Relaxed structures from a DFT study of cyclo[C(CCH)CCHCHCH] adsorbed on Ni/Si-terminated NiSi(111)

They can include metastable forms and reference structures, such as a clean host or a free molecule. Learned potentials proposed many of the starting structures, and made any amorphous part.

A slab (C7H4Ni42Si48), relaxed in rev-vdW-DF2 with the first 51 atoms held:
101
Lattice="12.2077 0 0 -3.6401 9.4845 0 0 0 27.5" pbc="T T F"
Si 10.925 0.632 6
Si 5.643 3.794 6
Si 0.36 6.955 6
Ni 10.224 2.833 6.214
Ni 4.942 5.995 6.214
Ni -0.341 9.156 6.214
Si 5.426 0.475 6.349
Si 0.144 3.637 6.349
Si 7.069 6.798 6.349
Si 1.746 1.488 6.425
Si 8.671 4.65 6.425
Si 3.389 7.811 6.425
Ni 3.874 2.291 6.56
Ni -1.409 5.453 6.56
Ni 5.516 8.614 6.56
Si 8.455 1.331 6.774
Si 3.172 4.492 6.774
Si -2.11 7.654 6.774
Ni 6.365 2.25 7.511
Ni 1.083 5.412 7.511
Ni 8.008 8.573 7.511
Ni -0.119 1.743 7.78
Ni 6.806 4.905 7.78
Ni 1.523 8.066 7.78
Si 9.998 2.662 8.517
Si 4.716 5.824 8.517
Si -0.567 8.985 8.517
Ni 2.372 1.702 8.731
Ni 9.297 4.863 8.731
Ni 4.015 8.025 8.731
Si 6.102 0.357 8.942
Si 4.499 2.505 8.866
Si 0.82 3.518 8.942
Si -0.783 5.667 8.866
Si 7.745 6.68 8.942
Si 6.142 8.828 8.866
Ni 8.229 1.16 9.077
Ni 2.947 4.321 9.077
Ni -2.336 7.483 9.077
Si 0.603 0.2 9.291
Si 7.528 3.361 9.291
Si 2.246 6.522 9.291
Ni 10.721 1.119 10.028
Ni 5.438 4.28 10.028
Ni 0.156 7.441 10.028
Ni 4.236 0.612 10.296
Ni -1.046 3.773 10.296
Ni 5.879 6.934 10.296
Si 2.147 1.531 11.033
Si 9.072 4.692 11.033
Si 3.789 7.854 11.033
Ni 6.741 0.558 11.207
Ni 1.442 3.704 11.217
Ni 8.347 6.887 11.282
Si 8.872 1.371 11.403
Si 3.573 4.503 11.405
Si -1.713 7.681 11.43
Si 5.169 2.359 11.508
Si -0.084 5.529 11.459
Si 6.814 8.701 11.475
Ni 0.388 0.009 11.611
Ni 7.304 3.155 11.558
Ni 2.032 6.34 11.588
Si -0.345 2.238 11.794
Si 6.552 5.36 11.831
Si 1.342 8.564 11.791
Ni 9.741 3.154 12.565
Ni 4.439 6.301 12.563
Ni -0.787 9.481 12.556
Ni -1.964 5.758 12.782
Ni 4.896 9.016 12.833
Ni 3.268 2.633 12.859
Si 6.52 0.355 13.609
Si 1.237 3.491 13.616
Si 8.228 6.417 13.619
Ni 5.69 2.572 13.75
Ni 0.426 5.716 13.717
Ni 7.34 8.882 13.705
Si 0.982 0.343 13.935
Si 7.813 3.316 13.935
Ni -0.572 1.962 13.993
Si 4.17 4.424 14.018
Si 2.549 6.393 13.988
Si -1.024 7.529 14.013
Ni 1.142 8.233 13.983
Si 9.462 1.282 14.054
Ni 6.374 5.131 14.103
Si 5.657 7.357 14.146
Si 4.159 0.935 14.285
Si -1.127 4.151 14.272
C 8.5 7.653 15.043
C -2.381 8.295 15.145
C 6.264 6.733 15.774
C 7.595 7.338 16.095
H -2.026 8.572 16.15
C 5.693 6.364 17.015
H 4.707 5.922 17.151
C 7.734 7.321 17.498
C 6.591 6.712 18.047
H 8.6 7.674 18.055
H 6.423 6.535 19.109

A slab (C7H4Ni42Si48), relaxed in rev-vdW-DF2 with the first 51 atoms held:
101
Lattice="12.2077 0 0 -3.6401 9.4845 0 0 0 27.5" pbc="T T F"
Si 10.925 0.632 6
Si 5.643 3.794 6
Si 0.36 6.955 6
Ni 10.224 2.833 6.214
Ni 4.942 5.995 6.214
Ni -0.341 9.156 6.214
Si 5.426 0.475 6.349
Si 0.144 3.637 6.349
Si 7.069 6.798 6.349
Si 1.746 1.488 6.425
Si 8.671 4.65 6.425
Si 3.389 7.811 6.425
Ni 3.874 2.291 6.56
Ni -1.409 5.453 6.56
Ni 5.516 8.614 6.56
Si 8.455 1.331 6.774
Si 3.172 4.492 6.774
Si -2.11 7.654 6.774
Ni 6.365 2.25 7.511
Ni 1.083 5.412 7.511
Ni 8.008 8.573 7.511
Ni -0.119 1.743 7.78
Ni 6.806 4.905 7.78
Ni 1.523 8.066 7.78
Si 9.998 2.662 8.517
Si 4.716 5.824 8.517
Si -0.567 8.985 8.517
Ni 2.372 1.702 8.731
Ni 9.297 4.863 8.731
Ni 4.015 8.025 8.731
Si 6.102 0.357 8.942
Si 4.499 2.505 8.866
Si 0.82 3.518 8.942
Si -0.783 5.667 8.866
Si 7.745 6.68 8.942
Si 6.142 8.828 8.866
Ni 8.229 1.16 9.077
Ni 2.947 4.321 9.077
Ni -2.336 7.483 9.077
Si 0.603 0.2 9.291
Si 7.528 3.361 9.291
Si 2.246 6.522 9.291
Ni 10.721 1.119 10.028
Ni 5.438 4.28 10.028
Ni 0.156 7.441 10.028
Ni 4.236 0.612 10.296
Ni -1.046 3.773 10.296
Ni 5.879 6.934 10.296
Si 2.147 1.531 11.033
Si 9.072 4.692 11.033
Si 3.789 7.854 11.033
Ni 1.426 3.729 11.248
Ni 6.71 0.556 11.265
Ni 8.35 6.889 11.252
Si 8.862 1.341 11.408
Si 5.163 2.39 11.412
Si 3.555 4.535 11.383
Si -1.71 7.659 11.408
Si -0.093 5.537 11.509
Si 6.814 8.706 11.477
Ni 0.385 0.006 11.589
Ni 7.313 3.166 11.559
Ni 2.042 6.378 11.63
Si -0.334 2.221 11.8
Si 6.617 5.38 11.75
Si 1.294 8.565 11.823
Ni 9.761 3.133 12.567
Ni 4.486 6.278 12.558
Ni -0.845 9.451 12.586
Ni 3.246 2.623 12.782
Ni 4.915 8.937 12.819
Ni -1.989 5.761 12.865
Ni 5.694 2.561 13.616
Si 1.262 3.418 13.639
Si 8.167 6.598 13.651
Ni 7.335 8.819 13.73
Si 6.671 0.474 13.764
Ni 0.516 5.665 13.761
Si 7.834 3.175 13.932
Si 4.188 4.359 13.924
Ni 6.42 4.988 13.904
Si 0.895 0.047 13.964
Si 9.476 1.203 14.009
Ni -0.533 1.864 13.995
Si -1.084 7.523 14.013
Ni 1.08 8.172 14.013
Si 4.108 1.026 14.142
Si -1.069 4.087 14.246
Si 2.685 6.279 14.256
Si 5.77 7.228 14.261
C 2.317 9.138 15.37
C 4.64 0.039 15.648
C 3.651 7.094 15.653
C 5.061 6.871 16.095
C 3.299 8.359 16.103
H 5.405 5.875 16.401
H 0.475 9.237 16.565
C 4.345 8.906 16.938
C 5.389 8.021 16.955
H 7.958 0.404 17.41
H 6.336 8.137 17.48

A slab (C7H4Ni42Si48), relaxed in rev-vdW-DF2 with the first 51 atoms held:
101
Lattice="12.2077 0 0 -3.6401 9.4845 0 0 0 27.5" pbc="T T F"
Si 10.925 0.632 6
Si 5.643 3.794 6
Si 0.36 6.955 6
Ni 10.224 2.833 6.214
Ni 4.942 5.995 6.214
Ni -0.341 9.156 6.214
Si 5.426 0.475 6.349
Si 0.144 3.637 6.349
Si 7.069 6.798 6.349
Si 1.746 1.488 6.425
Si 8.671 4.65 6.425
Si 3.389 7.811 6.425
Ni 3.874 2.291 6.56
Ni -1.409 5.453 6.56
Ni 5.516 8.614 6.56
Si 8.455 1.331 6.774
Si 3.172 4.492 6.774
Si -2.11 7.654 6.774
Ni 6.365 2.25 7.511
Ni 1.083 5.412 7.511
Ni 8.008 8.573 7.511
Ni -0.119 1.743 7.78
Ni 6.806 4.905 7.78
Ni 1.523 8.066 7.78
Si 9.998 2.662 8.517
Si 4.716 5.824 8.517
Si -0.567 8.985 8.517
Ni 2.372 1.702 8.731
Ni 9.297 4.863 8.731
Ni 4.015 8.025 8.731
Si 6.102 0.357 8.942
Si 4.499 2.505 8.866
Si 0.82 3.518 8.942
Si -0.783 5.667 8.866
Si 7.745 6.68 8.942
Si 6.142 8.828 8.866
Ni 8.229 1.16 9.077
Ni 2.947 4.321 9.077
Ni -2.336 7.483 9.077
Si 0.603 0.2 9.291
Si 7.528 3.361 9.291
Si 2.246 6.522 9.291
Ni 10.721 1.119 10.028
Ni 5.438 4.28 10.028
Ni 0.156 7.441 10.028
Ni 4.236 0.612 10.296
Ni -1.046 3.773 10.296
Ni 5.879 6.934 10.296
Si 2.147 1.531 11.033
Si 9.072 4.692 11.033
Si 3.789 7.854 11.033
Ni 6.702 0.573 11.272
Ni 1.406 3.714 11.265
Ni 8.352 6.881 11.268
Si 8.866 1.377 11.392
Si 3.538 4.452 11.387
Si -1.717 7.65 11.407
Si 5.17 2.384 11.459
Si -0.131 5.532 11.517
Si 6.817 8.697 11.484
Ni -3.276 9.473 11.536
Ni 7.303 3.161 11.574
Ni 2.034 6.351 11.612
Si -0.352 2.21 11.806
Si 6.633 5.378 11.799
Si 1.325 8.554 11.756
Ni 4.503 6.215 12.423
Ni 9.745 3.164 12.59
Ni -0.865 9.415 12.591
Ni 4.919 8.967 12.718
Ni 3.272 2.566 12.832
Ni -1.994 5.839 12.957
Si 1.25 3.36 13.649
Ni 5.734 2.46 13.715
Ni 0.524 5.639 13.725
Si 8.113 6.626 13.677
Si 0.795 0.067 13.834
Ni 7.225 8.785 13.799
Si 6.713 0.346 13.886
Si 7.826 3.313 13.916
Ni 1.191 8.108 13.896
Si 9.43 1.222 13.997
Ni -0.584 1.884 14.007
Si 4.243 4.294 13.987
Ni 6.358 5.094 13.999
Si 2.743 6.169 14.07
Si 4.147 0.901 14.167
Si -1.069 4.115 14.242
Si -1.045 7.576 14.209
Si 5.382 7.291 14.271
C 2.817 8.488 15.224
C 3.765 7.345 15.341
C 0.404 9.139 15.566
C 1.586 8.42 15.992
C -0.77 8.377 16.119
H 3.811 6.896 16.345
H -1.681 8.905 16.421
C -0.188 7.404 17.047
C 1.173 7.405 16.952
H 1.848 6.712 17.452
H -0.784 6.73 17.661

A slab (C7H4Ni42Si48), relaxed in rev-vdW-DF2 with the first 51 atoms held:
101
Lattice="12.2077 0 0 -3.6401 9.4845 0 0 0 27.5" pbc="T T F"
Si 10.925 0.632 6
Si 5.643 3.794 6
Si 0.36 6.955 6
Ni 10.224 2.833 6.214
Ni 4.942 5.995 6.214
Ni -0.341 9.156 6.214
Si 5.426 0.475 6.349
Si 0.144 3.637 6.349
Si 7.069 6.798 6.349
Si 1.746 1.488 6.425
Si 8.671 4.65 6.425
Si 3.389 7.811 6.425
Ni 3.874 2.291 6.56
Ni -1.409 5.453 6.56
Ni 5.516 8.614 6.56
Si 8.455 1.331 6.774
Si 3.172 4.492 6.774
Si -2.11 7.654 6.774
Ni 6.365 2.25 7.511
Ni 1.083 5.412 7.511
Ni 8.008 8.573 7.511
Ni -0.119 1.743 7.78
Ni 6.806 4.905 7.78
Ni 1.523 8.066 7.78
Si 9.998 2.662 8.517
Si 4.716 5.824 8.517
Si -0.567 8.985 8.517
Ni 2.372 1.702 8.731
Ni 9.297 4.863 8.731
Ni 4.015 8.025 8.731
Si 6.102 0.357 8.942
Si 4.499 2.505 8.866
Si 0.82 3.518 8.942
Si -0.783 5.667 8.866
Si 7.745 6.68 8.942
Si 6.142 8.828 8.866
Ni 8.229 1.16 9.077
Ni 2.947 4.321 9.077
Ni -2.336 7.483 9.077
Si 0.603 0.2 9.291
Si 7.528 3.361 9.291
Si 2.246 6.522 9.291
Ni 10.721 1.119 10.028
Ni 5.438 4.28 10.028
Ni 0.156 7.441 10.028
Ni 4.236 0.612 10.296
Ni -1.046 3.773 10.296
Ni 5.879 6.934 10.296
Si 2.147 1.531 11.033
Si 9.072 4.692 11.033
Si 3.789 7.854 11.033
Ni 1.437 3.727 11.239
Ni 8.367 6.859 11.233
Ni 6.687 0.563 11.356
Si 8.832 1.346 11.384
Si 3.575 4.493 11.416
Si -1.7 7.648 11.417
Si 6.827 8.684 11.443
Si 5.174 2.374 11.512
Si -0.118 5.533 11.488
Ni -3.251 9.465 11.55
Ni 7.311 3.163 11.585
Ni 2.016 6.326 11.594
Si -0.279 2.214 11.819
Si 6.579 5.39 11.79
Si 1.298 8.528 11.798
Ni 9.818 3.138 12.475
Ni -0.816 9.453 12.521
Ni 4.459 6.278 12.551
Ni 4.935 8.895 12.785
Ni 3.284 2.61 12.861
Ni -2.018 5.784 12.869
Si 1.245 3.462 13.633
Si 8.164 6.613 13.629
Ni 7.376 8.831 13.683
Si 9.592 1.184 13.81
Ni 5.779 2.498 13.786
Si 7.941 3.537 13.829
Ni 0.396 5.673 13.751
Si 0.935 0.052 13.939
Si 6.667 0.064 13.952
Si 4.208 4.371 14.047
Ni 6.355 5.107 13.992
Si 2.542 6.321 13.964
Ni 1.14 8.172 14.008
Si 4.185 0.881 14.136
Ni -0.479 1.881 14.067
Si -1.082 7.583 14.054
Si 5.788 7.295 14.24
Si -1.184 4.098 14.252
C 7.06 1.48 15.146
C 8.418 2.043 15.057
C 10.714 3.007 15.725
H 6.53 1.559 16.107
C 9.383 2.403 16.09
C -0.73 2.993 16.942
H 0.277 3.394 17.045
C 9.418 2.097 17.445
H 8.62 1.608 18.001
C 10.698 2.454 17.961
H 11.012 2.324 18.995

A slab (C7H4Ni42Si48), relaxed in rev-vdW-DF2 with the first 51 atoms held:
101
Lattice="12.2077 0 0 -3.6401 9.4845 0 0 0 27.5" pbc="T T F"
Si 10.925 0.632 6
Si 5.643 3.794 6
Si 0.36 6.955 6
Ni 10.224 2.833 6.214
Ni 4.942 5.995 6.214
Ni -0.341 9.156 6.214
Si 5.426 0.475 6.349
Si 0.144 3.637 6.349
Si 7.069 6.798 6.349
Si 1.746 1.488 6.425
Si 8.671 4.65 6.425
Si 3.389 7.811 6.425
Ni 3.874 2.291 6.56
Ni -1.409 5.453 6.56
Ni 5.516 8.614 6.56
Si 8.455 1.331 6.774
Si 3.172 4.492 6.774
Si -2.11 7.654 6.774
Ni 6.365 2.25 7.511
Ni 1.083 5.412 7.511
Ni 8.008 8.573 7.511
Ni -0.119 1.743 7.78
Ni 6.806 4.905 7.78
Ni 1.523 8.066 7.78
Si 9.998 2.662 8.517
Si 4.716 5.824 8.517
Si -0.567 8.985 8.517
Ni 2.372 1.702 8.731
Ni 9.297 4.863 8.731
Ni 4.015 8.025 8.731
Si 6.102 0.357 8.942
Si 4.499 2.505 8.866
Si 0.82 3.518 8.942
Si -0.783 5.667 8.866
Si 7.745 6.68 8.942
Si 6.142 8.828 8.866
Ni 8.229 1.16 9.077
Ni 2.947 4.321 9.077
Ni -2.336 7.483 9.077
Si 0.603 0.2 9.291
Si 7.528 3.361 9.291
Si 2.246 6.522 9.291
Ni 10.721 1.119 10.028
Ni 5.438 4.28 10.028
Ni 0.156 7.441 10.028
Ni 4.236 0.612 10.296
Ni -1.046 3.773 10.296
Ni 5.879 6.934 10.296
Si 2.147 1.531 11.033
Si 9.072 4.692 11.033
Si 3.789 7.854 11.033
Ni 6.74 0.564 11.205
Ni 1.437 3.705 11.224
Ni 8.347 6.889 11.316
Si 8.865 1.361 11.398
Si 3.576 4.488 11.424
Si -1.715 7.667 11.434
Si 5.166 2.359 11.507
Si -0.101 5.529 11.474
Si 6.823 8.699 11.489
Ni 0.392 0.005 11.62
Ni 7.298 3.173 11.581
Ni 2.032 6.332 11.585
Si 6.584 5.366 11.746
Si -0.344 2.235 11.791
Si 1.358 8.557 11.78
Ni 9.751 3.143 12.548
Ni -0.763 9.466 12.518
Ni 4.446 6.282 12.581
Ni -1.991 5.768 12.818
Ni 4.926 8.965 12.808
Ni 3.261 2.598 12.873
Si 6.556 0.306 13.609
Si 1.237 3.486 13.618
Ni 5.702 2.532 13.74
Ni 0.433 5.701 13.719
Ni 7.365 8.898 13.73
Si 8.231 6.419 13.796
Si 1.04 0.402 13.898
Ni 6.392 5.016 13.922
Si 9.466 1.258 14.022
Ni -0.565 1.972 13.992
Si 7.836 3.22 13.95
Si 4.174 4.383 14.035
Si 2.561 6.372 13.985
Si -0.999 7.526 13.993
Ni 1.165 8.201 13.968
Si 5.725 7.252 14.174
Si 4.199 0.896 14.272
Si -1.143 4.151 14.272
C 8.545 7.817 15.074
C -2.29 8.374 15.117
C 6.114 7.765 15.892
C 7.536 8.212 15.985
H -1.896 8.662 16.104
C 5.452 8.303 16.978
H 4.386 8.218 17.184
C 7.639 9.019 17.175
H 8.549 9.483 17.548
C 6.396 9.049 17.773
H 9.795 0.077 18.704
